Relaxed structures from a DFT study of the reaction N-GaEt2* + NH3 → N-GaEt(NH2)* + C2H6 (co-reactant's ligand exchange; following N-H* + GaEt3 → N-GaEt2* + C2H6; the grafted Ga is bonded to one N and one NH2 of the surface) on β-Si3N4(0001) with 6.0 NH2 and 6.0 NH per nm²

They can include metastable forms and reference structures, such as a clean host or a free molecule. Learned potentials proposed many of the starting structures, and made any amorphous part.

A slab (C4GaH54N69Si45), relaxed in r2SCAN+rVV10 with the first 60 atoms held:
173
Lattice="13.1581 0 0 -6.5791 11.3953 0 0 0 25" pbc="T T F"
H 10.907 0.976 6
H 6.859 1.361 6
H 1.971 1.461 6
H 4.328 4.775 6
H 0.28 5.159 6
H 8.55 5.26 6
H -2.251 8.573 6
H 6.859 8.958 6
H 1.971 9.058 6
H 4.546 1.866 6.36
H -0.657 2.727 6.36
H 9.269 3.005 6.359
H -2.033 5.664 6.36
H 5.922 6.525 6.36
H 2.689 6.803 6.359
H 4.546 9.463 6.36
H -0.657 10.323 6.36
H -3.89 10.602 6.359
N 8.772 0 7.197
Si 10.487 0.212 7.197
Si 7.731 1.379 7.197
Si 1.52 2.207 7.197
N -0.203 2.392 7.197
N 4.609 2.426 7.197
N 8.752 2.779 7.197
N 2.193 3.798 7.197
Si 3.908 4.011 7.197
Si 1.152 5.177 7.197
Si 8.099 6.006 7.197
N -1.97 6.225 7.197
N 6.376 6.191 7.197
N 2.173 6.577 7.197
N -4.386 7.597 7.197
Si -2.672 7.809 7.197
Si 7.731 8.975 7.197
Si 1.52 9.804 7.197
N -0.203 9.989 7.197
N 4.609 10.023 7.197
N -4.406 10.375 7.197
N 4.386 0 8.649
N 10.985 1.02 8.649
N 1.97 1.372 8.649
N 6.783 1.406 8.649
Si 5.059 1.591 8.649
Si -1.152 2.42 8.649
Si 9.251 3.586 8.649
N -2.193 3.799 8.649
N 4.406 4.818 8.649
N 0.203 5.205 8.649
N 8.549 5.171 8.649
Si -1.52 5.389 8.649
Si 5.427 6.218 8.649
Si 2.672 7.384 8.649
N 4.386 7.597 8.649
N -2.173 8.617 8.649
N 1.97 8.969 8.649
N 6.782 9.003 8.649
Si 5.059 9.188 8.649
Si -1.152 10.017 8.649
Si -3.908 11.183 8.649
N 8.777 -0.001 10.126
Si 10.505 0.19 10.102
Si 7.746 1.392 10.097
Si 1.506 2.211 10.098
N -0.216 2.398 10.088
N 4.617 2.413 10.087
N 8.761 2.797 10.094
N 2.194 3.802 10.131
Si 3.916 3.999 10.099
Si 1.159 5.19 10.102
Si 8.085 6.012 10.101
N -1.963 6.213 10.094
N 6.36 6.194 10.094
N 2.185 6.59 10.096
N 8.765 7.605 10.138
Si -2.67 7.798 10.102
Si 7.721 8.994 10.117
Si 1.511 9.808 10.09
N -0.213 9.982 10.09
N 4.617 9.996 10.124
N -4.404 10.389 10.091
N 11.001 0.998 11.545
N 1.96 1.378 11.547
N 6.8 1.421 11.547
Si 5.084 1.571 11.531
Si -1.164 2.409 11.547
N 1.955 8.97 11.548
Si -1.16 9.997 11.546
Si -3.899 11.206 11.537
Si 9.247 3.611 11.555
N -2.191 3.802 11.643
N 4.423 4.792 11.556
N 0.223 5.238 11.561
N 8.533 5.185 11.556
Si -1.502 5.389 11.557
Si 5.418 6.209 11.556
Si 2.681 7.398 11.551
N -2.159 8.591 11.558
N 6.79 9.039 11.592
Si 5.055 9.208 11.648
N -2.182 11.385 11.615
N 4.39 7.596 11.66
N 4.554 2.408 12.908
N -0.135 2.457 12.91
N 8.747 2.751 12.94
N -2.019 6.249 12.943
N 6.429 6.233 12.934
N -0.154 10.034 12.933
N -4.362 10.338 12.923
Si 10.502 0.222 13.02
Si 7.724 1.39 13.012
Si 1.55 2.213 13.008
Si 3.916 3.981 13.003
Si 1.159 5.16 13.019
Si 8.121 6.017 13.021
N 2.205 6.524 12.953
Si -2.678 7.824 13.024
Si 7.757 8.992 13.029
Si 1.541 9.859 12.962
N 4.52 10.018 13.062
N 8.778 0.029 13.168
N 2.21 3.802 13.177
N -4.384 7.606 13.189
H 4.151 1.781 13.601
H 9.538 2.643 13.584
H -0.462 3.156 13.576
H -2.447 5.616 13.618
H 3.006 6.413 13.577
H 6.047 6.851 13.643
H -3.608 10.3 13.606
H -0.482 10.743 13.591
N 10.916 1.287 14.315
H 1.775 7.969 14.301
N 6.723 1.295 14.421
N 2.098 1.383 14.42
H 11.892 1.541 14.372
N 4.424 4.787 14.421
N 0.156 5.094 14.422
N 8.679 5.188 14.429
N -2.234 8.733 14.425
N 2.014 8.957 14.412
H 8.414 4.221 14.542
H -0.536 5.819 14.542
H -1.258 8.96 14.547
N 6.848 9.072 14.503
H 1.809 0.425 14.552
H 6.046 2.032 14.557
H 5.413 4.926 14.557
H 6.517 10 14.736
Ga 4.07 9.207 14.808
H 10.565 1.01 15.217
H 5.059 6.786 15.244
H 1.539 9.326 15.231
H 7.239 1.114 15.272
H 2.029 1.913 15.277
H 3.95 4.554 15.279
H 0.633 4.882 15.286
H 8.608 5.706 15.293
H -2.658 8.423 15.287
H 7.33 8.676 15.299
H 2.617 6.472 15.802
C 4.523 7.543 15.8
H 3.147 11.261 16.251
H 12.301 0.223 16.359
C 3.868 10.447 16.394
C 3.324 6.916 16.509
H 5.221 7.928 16.553
C 5.164 10.955 17.028
H 2.765 7.649 17.097
H 3.381 9.781 17.119
H 3.62 6.121 17.205
H 5.828 10.12 17.271
H 11.578 0.111 17.959

A slab (C4GaH54N69Si45), relaxed in r2SCAN+rVV10 with the first 60 atoms held:
173
Lattice="13.1581 0 0 -6.5791 11.3953 0 0 0 25" pbc="T T F"
H 10.907 0.976 6
H 6.859 1.361 6
H 1.971 1.461 6
H 4.328 4.775 6
H 0.28 5.159 6
H 8.55 5.26 6
H -2.251 8.573 6
H 6.859 8.958 6
H 1.971 9.058 6
H 4.546 1.866 6.36
H -0.657 2.727 6.36
H 9.269 3.005 6.359
H -2.033 5.664 6.36
H 5.922 6.525 6.36
H 2.689 6.803 6.359
H 4.546 9.463 6.36
H -0.657 10.323 6.36
H -3.89 10.602 6.359
N 8.772 0 7.197
Si 10.487 0.212 7.197
Si 7.731 1.379 7.197
Si 1.52 2.207 7.197
N -0.203 2.392 7.197
N 4.609 2.426 7.197
N 8.752 2.779 7.197
N 2.193 3.798 7.197
Si 3.908 4.011 7.197
Si 1.152 5.177 7.197
Si 8.099 6.006 7.197
N -1.97 6.225 7.197
N 6.376 6.191 7.197
N 2.173 6.577 7.197
N -4.386 7.597 7.197
Si -2.672 7.809 7.197
Si 7.731 8.975 7.197
Si 1.52 9.804 7.197
N -0.203 9.989 7.197
N 4.609 10.023 7.197
N -4.406 10.375 7.197
N 4.386 0 8.649
N 10.985 1.02 8.649
N 1.97 1.372 8.649
N 6.783 1.406 8.649
Si 5.059 1.591 8.649
Si -1.152 2.42 8.649
Si 9.251 3.586 8.649
N -2.193 3.799 8.649
N 4.406 4.818 8.649
N 0.203 5.205 8.649
N 8.549 5.171 8.649
Si -1.52 5.389 8.649
Si 5.427 6.218 8.649
Si 2.672 7.384 8.649
N 4.386 7.597 8.649
N -2.173 8.617 8.649
N 1.97 8.969 8.649
N 6.782 9.003 8.649
Si 5.059 9.188 8.649
Si -1.152 10.017 8.649
Si -3.908 11.183 8.649
Si 10.492 0.2 10.102
Si 7.738 1.389 10.102
Si 1.505 2.208 10.102
N -0.22 2.392 10.095
N 4.616 2.413 10.093
N 8.761 2.791 10.094
N 2.193 3.799 10.131
Si 3.914 3.998 10.101
Si 1.159 5.19 10.102
Si 8.086 6.006 10.102
N -1.962 6.211 10.095
N 6.361 6.19 10.094
N 2.181 6.592 10.094
N -4.386 7.597 10.131
Si -2.664 7.798 10.102
Si 7.738 8.987 10.101
Si 1.505 9.802 10.108
N -0.219 9.988 10.094
N 4.617 10.01 10.094
N -4.399 10.389 10.094
N 2.193 11.393 10.133
N 4.383 0.001 11.643
N 10.991 1 11.558
N 1.949 1.375 11.556
N 6.795 1.423 11.555
Si 5.076 1.585 11.553
Si -1.164 2.407 11.556
Si 9.246 3.601 11.556
N -2.193 3.798 11.648
N 4.414 4.798 11.556
N 0.216 5.221 11.557
N 8.532 5.174 11.556
Si -1.505 5.385 11.556
Si 5.417 6.205 11.555
Si 2.668 7.403 11.553
N 4.387 7.596 11.649
N -2.168 8.6 11.556
N 1.943 8.971 11.568
N 6.795 9.018 11.557
Si 5.076 9.183 11.553
Si -1.164 10.008 11.554
Si -3.913 11.198 11.555
N -0.156 2.425 12.936
N 4.558 2.448 12.934
N 8.754 2.724 12.938
N -2.018 6.25 12.937
N 6.423 6.22 12.937
N 2.203 6.498 12.931
N -0.164 10.034 12.935
N 4.554 10.046 12.934
N -4.403 10.321 12.938
Si 10.472 0.228 13.023
Si 7.719 1.364 13.022
Si 1.537 2.205 13.02
Si 3.898 4.018 13.015
Si 1.146 5.153 13.017
Si 8.119 6.007 13.02
Si -2.679 7.824 13.02
Si 7.726 8.96 13.018
Si 1.526 9.81 13.044
N 8.769 0.003 13.195
N 2.194 3.793 13.185
N -4.385 7.597 13.186
H 4.146 1.813 13.618
H 9.508 2.683 13.623
H -0.497 3.099 13.62
H -2.429 5.617 13.623
H 2.989 6.396 13.575
H 6.085 6.899 13.617
H 4.151 9.406 13.615
H -3.647 10.279 13.62
H -0.514 10.703 13.62
H 1.892 7.92 14.259
N 10.94 1.123 14.423
N 6.705 1.308 14.418
N 2.095 1.373 14.429
N 4.339 4.928 14.419
N 0.148 5.101 14.426
N 8.676 5.175 14.429
N -2.231 8.723 14.428
N 1.987 8.919 14.437
N 6.719 8.895 14.425
H 11.92 1.337 14.533
H 6.041 2.059 14.543
H 1.783 0.423 14.568
H 8.363 4.225 14.566
H 5.319 5.131 14.556
H -0.512 5.855 14.554
H -1.247 8.917 14.554
H 6.071 9.658 14.562
H 10.52 0.827 15.292
H 7.174 1.077 15.281
H 2.04 1.912 15.282
H 3.899 4.627 15.278
H 0.649 4.903 15.282
H 8.62 5.711 15.283
H -2.655 8.392 15.284
H 7.213 8.674 15.28
H 4.695 7.356 15.969
H 8.792 0.418 16.192
Ga 2.331 9.262 16.198
H 2.365 6.79 16.768
C 4.414 7.453 17.02
H -0.058 11.009 16.997
C 2.132 11.056 16.975
C 2.899 7.653 17.181
H 4.978 8.296 17.43
H 4.766 6.554 17.536
C 0.775 11.172 17.686
H 2.941 11.245 17.687
H 7.213 0.763 18.137
H 2.634 7.719 18.239
H 0.678 10.436 18.488

A slab (C4GaH54N69Si45), relaxed in r2SCAN+rVV10 with the first 60 atoms held:
173
Lattice="13.1581 0 0 -6.5791 11.3953 0 0 0 25" pbc="T T F"
H 10.907 0.976 6
H 6.859 1.361 6
H 1.971 1.461 6
H 4.328 4.775 6
H 0.28 5.159 6
H 8.55 5.26 6
H -2.251 8.573 6
H 6.859 8.958 6
H 1.971 9.058 6
H 4.546 1.866 6.36
H -0.657 2.727 6.36
H 9.269 3.005 6.359
H -2.033 5.664 6.36
H 5.922 6.525 6.36
H 2.689 6.803 6.359
H 4.546 9.463 6.36
H -0.657 10.323 6.36
H -3.89 10.602 6.359
N 8.772 0 7.197
Si 10.487 0.212 7.197
Si 7.731 1.379 7.197
Si 1.52 2.207 7.197
N -0.203 2.392 7.197
N 4.609 2.426 7.197
N 8.752 2.779 7.197
N 2.193 3.798 7.197
Si 3.908 4.011 7.197
Si 1.152 5.177 7.197
Si 8.099 6.006 7.197
N -1.97 6.225 7.197
N 6.376 6.191 7.197
N 2.173 6.577 7.197
N -4.386 7.597 7.197
Si -2.672 7.809 7.197
Si 7.731 8.975 7.197
Si 1.52 9.804 7.197
N -0.203 9.989 7.197
N 4.609 10.023 7.197
N -4.406 10.375 7.197
N 4.386 0 8.649
N 10.985 1.02 8.649
N 1.97 1.372 8.649
N 6.783 1.406 8.649
Si 5.059 1.591 8.649
Si -1.152 2.42 8.649
Si 9.251 3.586 8.649
N -2.193 3.799 8.649
N 4.406 4.818 8.649
N 0.203 5.205 8.649
N 8.549 5.171 8.649
Si -1.52 5.389 8.649
Si 5.427 6.218 8.649
Si 2.672 7.384 8.649
N 4.386 7.597 8.649
N -2.173 8.617 8.649
N 1.97 8.969 8.649
N 6.782 9.003 8.649
Si 5.059 9.188 8.649
Si -1.152 10.017 8.649
Si -3.908 11.183 8.649
Si 10.492 0.2 10.102
Si 7.739 1.39 10.101
Si 1.506 2.208 10.101
N -0.219 2.392 10.093
N 4.615 2.413 10.092
N 8.761 2.792 10.095
N 2.192 3.799 10.132
Si 3.913 3.998 10.1
Si 1.159 5.191 10.102
Si 8.086 6.006 10.102
N -1.962 6.212 10.094
N 6.36 6.191 10.094
N 2.18 6.594 10.097
N -4.386 7.597 10.133
Si -2.665 7.798 10.102
Si 7.738 8.987 10.101
Si 1.506 9.802 10.109
N -0.218 9.987 10.094
N 4.616 10.009 10.094
N -4.4 10.388 10.093
N 2.193 11.394 10.133
Si 5.074 1.583 11.55
N 10.992 1.001 11.556
N 1.951 1.375 11.554
N 6.794 1.424 11.553
Si -1.163 2.408 11.554
Si 9.247 3.602 11.556
N -2.192 3.798 11.648
N 4.412 4.799 11.554
N 0.217 5.224 11.557
N 8.532 5.175 11.556
Si -1.504 5.386 11.556
Si 5.416 6.205 11.555
Si 2.664 7.403 11.561
N -2.167 8.599 11.557
N 1.946 8.975 11.573
N 6.793 9.016 11.556
Si 5.073 9.182 11.554
Si -1.162 10.005 11.555
Si -3.912 11.198 11.554
N -2.195 11.393 11.642
N 4.385 7.595 11.651
N -0.154 2.426 12.932
N 4.549 2.444 12.928
N 8.754 2.727 12.939
N 6.424 6.22 12.936
N -2.02 6.25 12.937
N 2.188 6.512 12.946
N -0.162 10.03 12.937
N 4.551 10.047 12.933
N -4.404 10.32 12.936
Si 10.474 0.23 13.02
Si 7.718 1.368 13.019
Si 1.538 2.208 13.017
Si 3.898 4.018 13.014
Si 1.143 5.156 13.02
Si 8.118 6.007 13.02
Si -2.681 7.824 13.02
Si 7.724 8.959 13.017
Si 1.531 9.815 13.047
N 8.77 0.011 13.19
N 2.194 3.797 13.186
N -4.386 7.598 13.187
H 4.129 1.81 13.608
H 9.511 2.681 13.621
H -0.492 3.109 13.609
H -2.434 5.617 13.62
H 2.971 6.418 13.596
H 6.079 6.889 13.623
H 4.163 9.41 13.625
H -3.647 10.276 13.618
H -0.511 10.703 13.619
N 10.954 1.124 14.416
N 6.691 1.312 14.406
N 2.095 1.373 14.424
N 4.353 4.915 14.417
N 0.131 5.076 14.418
N 8.675 5.176 14.429
H 1.871 7.966 14.369
N -2.233 8.723 14.428
N 6.719 8.902 14.428
H 11.936 1.344 14.502
H 6.012 2.053 14.503
N 1.994 8.97 14.476
H 1.787 0.42 14.553
H 8.364 4.224 14.564
H 5.336 5.107 14.551
H -0.529 5.825 14.568
H -1.249 8.922 14.551
H 6.079 9.674 14.556
H 10.562 0.812 15.292
H 7.154 1.117 15.28
H 2.037 1.904 15.281
H 3.909 4.619 15.274
H 0.605 4.819 15.271
H 8.614 5.711 15.284
H -2.652 8.389 15.285
H 7.225 8.702 15.28
H 8.795 0.678 16.11
H 1.961 6.381 16.109
Ga 2.171 9.487 16.222
H 3.653 6.708 16.4
C 2.677 6.665 16.885
C 2.171 11.332 16.909
H 6.587 0.07 17.232
H 9.658 0.068 17.508
C 2.306 8.005 17.514
H 2.705 5.853 17.62
C 7.519 0.171 17.796
H 1.345 7.934 18.037
H 7.521 1.17 18.242
H 3.032 8.289 18.283
H 0.896 10.846 18.617

A slab (C4GaH54N69Si45), relaxed in r2SCAN+rVV10 with the first 60 atoms held:
173
Lattice="13.1581 0 0 -6.5791 11.3953 0 0 0 25" pbc="T T F"
H 10.907 0.976 6
H 6.859 1.361 6
H 1.971 1.461 6
H 4.328 4.775 6
H 0.28 5.159 6
H 8.55 5.26 6
H -2.251 8.573 6
H 6.859 8.958 6
H 1.971 9.058 6
H 4.546 1.866 6.36
H -0.657 2.727 6.36
H 9.268 3.005 6.359
H -2.033 5.664 6.36
H 5.922 6.525 6.36
H 2.69 6.803 6.359
H 4.546 9.463 6.36
H -0.657 10.323 6.36
H -3.89 10.602 6.359
N 8.772 0 7.197
Si 10.487 0.212 7.197
Si 7.731 1.378 7.197
Si 1.52 2.207 7.197
N -0.203 2.392 7.197
N 4.609 2.426 7.197
N 8.752 2.779 7.197
N 2.193 3.798 7.197
Si 3.908 4.011 7.197
Si 1.152 5.177 7.197
Si 8.099 6.006 7.197
N -1.97 6.225 7.197
N 6.376 6.19 7.197
N 2.173 6.577 7.197
N -4.386 7.597 7.197
Si -2.672 7.809 7.197
Si 7.731 8.975 7.197
Si 1.52 9.804 7.197
N -0.203 9.989 7.197
N 4.609 10.023 7.197
N -4.406 10.375 7.197
N 4.386 0 8.649
N 10.985 1.02 8.649
N 1.97 1.372 8.649
N 6.782 1.406 8.649
Si 5.059 1.591 8.649
Si -1.152 2.42 8.649
Si 9.251 3.586 8.649
N -2.193 3.798 8.649
N 4.406 4.818 8.649
N 0.203 5.205 8.649
N 8.549 5.171 8.649
Si -1.52 5.39 8.649
Si 5.427 6.218 8.649
Si 2.672 7.384 8.649
N 4.386 7.597 8.649
N -2.173 8.617 8.649
N 1.97 8.969 8.649
N 6.782 9.003 8.649
Si 5.059 9.188 8.649
Si -1.152 10.017 8.649
Si -3.908 11.183 8.649
Si 10.49 0.193 10.097
Si 7.738 1.384 10.091
Si 1.505 2.206 10.099
N -0.218 2.392 10.087
N 4.615 2.409 10.096
N 8.751 2.79 10.091
N 2.195 3.796 10.131
Si 3.915 3.997 10.102
Si 1.162 5.187 10.098
Si 8.088 6.01 10.102
N -1.96 6.216 10.091
N 6.362 6.191 10.095
N 2.185 6.584 10.089
N -4.376 7.599 10.138
Si -2.651 7.809 10.117
Si 7.742 8.984 10.101
Si 1.491 9.8 10.102
N -0.231 9.997 10.125
N 4.621 10.007 10.094
N -4.396 10.387 10.095
N 2.19 11.391 10.128
N 10.988 0.997 11.547
N 6.791 1.419 11.549
Si -1.181 2.409 11.532
Si 9.238 3.603 11.547
N 0.214 5.21 11.547
Si -1.504 5.371 11.537
Si 2.668 7.4 11.547
N 1.943 8.967 11.545
N 1.939 1.371 11.556
Si 5.066 1.576 11.551
N 10.951 3.794 11.616
N 4.424 4.785 11.562
N 8.52 5.171 11.559
Si 5.418 6.203 11.558
N 4.388 7.593 11.643
N -2.146 8.593 11.593
N 6.803 9.01 11.557
Si 5.083 9.179 11.555
Si -1.133 10.011 11.649
Si -3.912 11.196 11.556
N -2.196 11.392 11.661
N -0.192 2.448 12.909
N 8.766 2.714 12.934
N -2.023 6.207 12.923
N 6.421 6.22 12.943
N 2.194 6.487 12.911
N 4.59 10.042 12.941
N -4.397 10.309 12.934
Si 10.5 0.213 13.012
Si 7.768 1.333 12.963
Si 1.49 2.215 13.003
N 4.548 2.425 12.954
Si 3.889 4.013 13.019
Si 1.141 5.148 13.009
Si 8.115 6.004 13.024
Si -2.67 7.778 13.03
Si 7.729 8.95 13.022
Si 1.52 9.787 13.021
N -0.163 10.068 13.063
N 2.188 3.783 13.176
N -4.379 7.59 13.189
N 2.215 11.376 13.168
H 4.05 1.787 13.576
H 9.544 2.645 13.592
H -0.534 3.11 13.602
H -2.431 5.572 13.608
H 2.962 6.421 13.579
H 6.086 6.906 13.62
H 4.103 9.412 13.586
H -3.672 10.333 13.645
H 6.008 2.071 14.294
N 2.236 8.897 14.316
N 10.917 1.127 14.422
N 1.933 1.374 14.422
N 6.748 1.374 14.411
N 4.333 4.915 14.422
N 0.149 5.087 14.422
N 8.68 5.166 14.426
H 1.965 7.926 14.379
N 6.734 8.88 14.43
H 5.307 5.15 14.546
N -2.148 8.526 14.503
H 6.031 9.595 14.549
H 1.556 0.45 14.564
H 11.894 1.343 14.561
H 8.385 4.21 14.554
H -0.532 5.819 14.559
H -1.181 8.345 14.742
Ga -0.64 10.863 14.809
H 7.3 1.607 15.231
H 2.173 9.344 15.216
H -3.232 11.219 15.241
H 10.499 0.773 15.272
H 1.977 1.904 15.279
H 3.908 4.608 15.286
H 0.644 4.873 15.276
H 8.63 5.692 15.287
H -2.736 8.314 15.298
H 7.217 8.675 15.292
H 4.301 2.094 15.805
C -2.309 11.302 15.799
H 1.595 10.632 16.263
H 0.629 8.223 16.359
C 0.529 10.413 16.397
C 4.326 1.258 16.51
H -2.328 10.505 16.551
C 0.318 9.034 17.025
H 5.239 1.372 17.103
H 0.191 11.165 17.124
H 3.488 1.4 17.203
H -0.74 8.87 17.251
H 0.864 8.903 17.965

A slab (C4GaH57N70Si45), relaxed in r2SCAN+rVV10 with the first 60 atoms held:
177
Lattice="13.1581 0 0 -6.5791 11.3953 0 0 0 25" pbc="T T F"
H 10.907 0.976 6
H 6.859 1.361 6
H 1.971 1.461 6
H 4.328 4.775 6
H 0.28 5.159 6
H 8.55 5.26 6
H -2.251 8.573 6
H 6.859 8.958 6
H 1.971 9.058 6
H 4.546 1.866 6.36
H -0.657 2.727 6.36
H 9.268 3.005 6.359
H -2.033 5.664 6.36
H 5.922 6.525 6.36
H 2.69 6.803 6.359
H 4.546 9.463 6.36
H -0.657 10.323 6.36
H -3.89 10.602 6.359
N 8.772 0 7.197
Si 10.487 0.212 7.197
Si 7.731 1.378 7.197
Si 1.52 2.207 7.197
N -0.203 2.392 7.197
N 4.609 2.426 7.197
N 8.752 2.779 7.197
N 2.193 3.798 7.197
Si 3.908 4.011 7.197
Si 1.152 5.177 7.197
Si 8.099 6.006 7.197
N -1.97 6.225 7.197
N 6.376 6.19 7.197
N 2.173 6.577 7.197
N -4.386 7.597 7.197
Si -2.672 7.809 7.197
Si 7.731 8.975 7.197
Si 1.52 9.804 7.197
N -0.203 9.989 7.197
N 4.609 10.023 7.197
N -4.406 10.375 7.197
N 4.386 0 8.649
N 10.985 1.02 8.649
N 1.97 1.372 8.649
N 6.782 1.406 8.649
Si 5.059 1.591 8.649
Si -1.152 2.42 8.649
Si 9.251 3.586 8.649
N -2.193 3.798 8.649
N 4.406 4.818 8.649
N 0.203 5.205 8.649
N 8.549 5.171 8.649
Si -1.52 5.39 8.649
Si 5.427 6.218 8.649
Si 2.672 7.384 8.649
N 4.386 7.597 8.649
N -2.173 8.617 8.649
N 1.97 8.969 8.649
N 6.782 9.003 8.649
Si 5.059 9.188 8.649
Si -1.152 10.017 8.649
Si -3.908 11.183 8.649
Si 10.49 0.193 10.097
Si 7.737 1.384 10.091
Si 1.505 2.204 10.1
N -0.218 2.392 10.087
N 4.613 2.409 10.095
N 8.753 2.788 10.088
N 2.194 3.794 10.132
Si 3.914 3.996 10.101
Si 1.162 5.186 10.098
Si 8.088 6.011 10.102
N -1.96 6.217 10.091
N 6.362 6.19 10.095
N 2.184 6.584 10.088
N -4.375 7.6 10.14
Si -2.65 7.81 10.119
Si 7.742 8.985 10.102
Si 1.489 9.8 10.103
N -0.233 9.997 10.128
N 4.621 10.007 10.094
N -4.397 10.388 10.095
N 2.19 11.391 10.128
N 10.992 0.997 11.549
N 6.792 1.421 11.547
Si 5.066 1.575 11.55
Si -1.18 2.411 11.531
Si 9.241 3.603 11.542
N 0.214 5.212 11.547
Si -1.504 5.372 11.536
Si 2.666 7.4 11.547
N 1.939 8.965 11.547
N 1.933 1.368 11.558
N 10.953 3.795 11.612
N 4.421 4.785 11.56
N 8.52 5.169 11.556
Si 5.416 6.201 11.556
N 4.386 7.591 11.64
N -2.143 8.591 11.596
N 6.801 9.009 11.556
Si 5.081 9.175 11.553
Si -3.912 11.193 11.559
Si -1.132 10.012 11.658
N -2.198 11.392 11.662
N 4.537 2.425 12.947
N -0.195 2.455 12.913
N 8.772 2.712 12.923
N -2.028 6.203 12.923
N 6.417 6.214 12.942
N 2.196 6.486 12.912
N 4.578 10.032 12.937
N -4.395 10.301 12.936
Si 10.496 0.206 13.006
Si 7.765 1.338 12.967
Si 1.488 2.214 13.006
Si 3.885 4.013 13.018
Si 1.14 5.15 13.009
Si 8.111 5.996 13.023
Si -2.674 7.775 13.031
Si 7.729 8.944 13.02
Si 1.516 9.789 13.023
N -0.165 10.077 13.077
N 2.183 3.783 13.179
N 8.775 7.581 13.187
N 2.214 11.377 13.167
H 4.042 1.786 13.571
H 9.521 2.688 13.611
H -0.525 3.136 13.595
H -2.427 5.566 13.609
H 2.966 6.417 13.577
H 6.084 6.9 13.62
H 4.079 9.401 13.573
H -3.656 10.301 13.635
H 5.991 2.075 14.239
N 2.234 8.896 14.317
N 10.965 1.073 14.447
N 1.935 1.369 14.419
N 6.751 1.408 14.404
N 4.332 4.913 14.422
N 0.144 5.095 14.421
N 8.66 5.155 14.435
H 1.968 7.923 14.369
N 6.727 8.876 14.425
H 1.59 0.431 14.55
H 11.951 1.314 14.467
H 5.309 5.138 14.542
N -2.177 8.531 14.501
H 6.015 9.585 14.523
H 8.309 4.221 14.592
H -0.526 5.838 14.553
H -1.193 8.451 14.72
Ga -0.586 10.936 14.83
H 7.316 1.742 15.198
H 2.154 9.336 15.219
H -3.184 11.235 15.219
H 10.746 0.51 15.263
H 1.991 1.884 15.283
H 3.915 4.591 15.284
H 0.645 4.894 15.276
H 8.591 5.712 15.276
H -2.734 8.285 15.307
H 7.213 8.703 15.293
H 4.317 2.108 15.825
C -2.277 11.317 15.803
H 9.609 2.244 15.878
H 1.656 10.662 16.258
H 0.616 8.271 16.368
C 0.587 10.463 16.409
C 4.339 1.268 16.526
N 8.781 2.397 16.453
H -2.311 10.51 16.544
H 8.901 3.289 16.919
C 0.353 9.091 17.043
H 5.246 1.387 17.127
H 0.27 11.228 17.131
H 3.491 1.398 17.21
H 8.785 1.684 17.175
H -0.703 8.961 17.298
H 0.92 8.939 17.968
